Relaxed crystal structures

Mo2P (Pnma), relaxed in r2SCAN:
{"group": "Pnma", "cell": {"a": 5.512, "b": 3.063, "c": 10.416}, "sites": [["Mo", "4c", 0.766, 0.25, 0.0458], ["Mo", "4c", 0.9399, 0.25, 0.7855], ["P", "4c", 0.348, 0.25, 0.1321]]}

W2P (P21/m), relaxed in r2SCAN:
{"group": "P2_1/m", "cell": {"a": 4.713, "b": 3.163, "c": 6.345, "beta": 109.63}, "sites": [["W", "2e", 0.1936, 0.25, 0.4316], ["W", "2e", 0.1964, 0.25, 0.9174], ["P", "2e", 0.6099, 0.25, 0.7778]]}

W2P (Pnma), relaxed in r2SCAN:
{"group": "Pnma", "cell": {"a": 8.886, "b": 3.171, "c": 6.327}, "sites": [["W", "4c", 0.0968, 0.25, 0.3835], ["W", "4c", 0.0976, 0.25, 0.8687], ["P", "4c", 0.3049, 0.25, 0.6246]]}

Cr2P (P21/m), relaxed in r2SCAN:
{"group": "P2_1/m", "cell": {"a": 4.659, "b": 3.075, "c": 5.869, "beta": 108.54}, "sites": [["Cr", "2e", 0.1876, 0.25, 0.4273], ["Cr", "2e", 0.1947, 0.25, 0.9182], ["P", "2e", 0.6154, 0.25, 0.7786]]}

Cr2P (P21/m), no spin, relaxed in r2SCAN:
{"group": "P2_1/m", "cell": {"a": 4.382, "b": 2.962, "c": 5.837, "beta": 109.43}, "sites": [["Cr", "2e", 0.1818, 0.25, 0.4286], ["Cr", "2e", 0.1879, 0.25, 0.9159], ["P", "2e", 0.6082, 0.25, 0.7763]]}

Mo2P (Pnma), relaxed in r2SCAN:
{"group": "Pnma", "cell": {"a": 8.885, "b": 3.18, "c": 6.299}, "sites": [["Mo", "4c", 0.0976, 0.25, 0.3835], ["Mo", "4c", 0.0966, 0.25, 0.8691], ["P", "4c", 0.3054, 0.25, 0.625]]}

Mo2P (Pnnm), relaxed in r2SCAN:
{"group": "Pnnm", "cell": {"a": 14.003, "b": 11.47, "c": 3.228}, "sites": [["Mo", "4g", 0.029, 0.1671, 0], ["Mo", "4g", 0.2481, 0.077, 0], ["Mo", "4g", 0.0754, 0.5873, 0], ["Mo", "4g", 0.411, 0.4779, 0], ["Mo", "4g", 0.1969, 0.8094, 0], ["Mo", "4g", 0.407, 0.8871, 0], ["P", "4g", 0.2147, 0.4272, 0], ["P", "4g", 0.4191, 0.2394, 0], ["P", "4g", 0.3406, 0.694, 0]]}
